Relaxed point defects in Lu2ZrO5 (Cmcm)

Each is one defect in a periodic cell, named by the atoms that it adds and removes. Nearby atoms may have rearranged, and its site needn't be the most stable one. Unless it was free, the lattice is the bulk crystal's, which may come from another functional.

One interstitial B atom (BLu20O50Zr10, net moment 1 μB), relaxed in r2SCAN with the lattice free:
81
Lattice="0 0 10.7166 0 -11.0351 0 10.1636 16.5526 -0.0001" pbc="T T T"
Lu 2.119 -4.003 0.644
Lu 8.058 12.55 0.644
Lu 4.037 1.542 0.69
Lu 6.14 7.059 0.69
Lu 0.007 -9.421 0.81
O 0.007 -3.369 0.846
O 2.041 2.35 0.845
O 8.136 7.867 0.845
O 4.11 -3.235 0.853
O 6.067 2.282 0.853
O 2.166 -6.023 1.234
O 8.011 10.53 1.234
O 4.052 -0.534 1.266
O 6.124 4.984 1.266
O 0.007 -0.68 1.47
B 0.007 -10.893 2.674
O 0.007 -7.781 2.674
Zr 2.056 -7.441 2.674
O 2.08 -2.84 2.674
Zr 0.007 -2.439 2.674
Zr 4.094 -1.993 2.674
O 8.097 2.678 2.674
O 4.091 2.805 2.674
Zr 6.082 3.524 2.674
O 6.086 8.323 2.674
Zr 8.121 9.112 2.674
O 0.007 -0.68 3.878
O 2.166 -6.023 4.114
O 4.052 -0.534 4.082
O 6.124 4.984 4.082
O 8.011 10.53 4.114
Lu 0.007 -9.421 4.538
O 0.007 -3.369 4.502
O 4.11 -3.235 4.495
O 2.041 2.35 4.503
O 6.067 2.282 4.495
O 8.136 7.867 4.503
Lu 2.119 -4.003 4.705
Lu 4.037 1.542 4.658
Lu 6.14 7.059 4.658
Lu 8.058 12.55 4.704
Lu 0.007 -1.535 6.038
Lu 4.086 -1.527 6.044
Lu 6.091 3.991 6.044
Lu 2.038 -7.055 6.066
Lu 8.139 9.497 6.066
O 2.034 -2.25 6.222
O 8.143 3.268 6.222
O 0.007 -7.76 6.278
O 4.072 3.257 6.267
O 6.105 8.775 6.267
O 0.007 -10.505 6.529
O 2.041 -4.973 6.647
O 4.077 0.534 6.614
O 6.1 6.051 6.614
O 8.135 11.579 6.647
Zr 0.007 -9.083 8.032
Zr 2.045 -3.507 8.032
O 4.055 -2.816 8.032
O 0.007 -2.728 8.032
Zr 4.074 1.982 8.032
O 2.036 2.648 8.032
O 6.122 2.701 8.032
Zr 6.102 7.5 8.032
O 8.141 8.166 8.032
Zr 8.132 13.046 8.032
O 2.041 -4.973 9.418
O 8.135 11.579 9.418
O 0.007 -10.505 9.536
O 4.077 0.534 9.45
O 6.1 6.051 9.45
O 0.007 -7.76 9.787
O 2.034 -2.25 9.843
O 4.072 3.257 9.798
O 8.143 3.268 9.843
O 6.105 8.775 9.798
Lu 2.038 -7.055 9.999
Lu 0.007 -1.535 10.027
Lu 4.086 -1.527 10.021
Lu 6.091 3.991 10.021
Lu 8.139 9.497 9.999
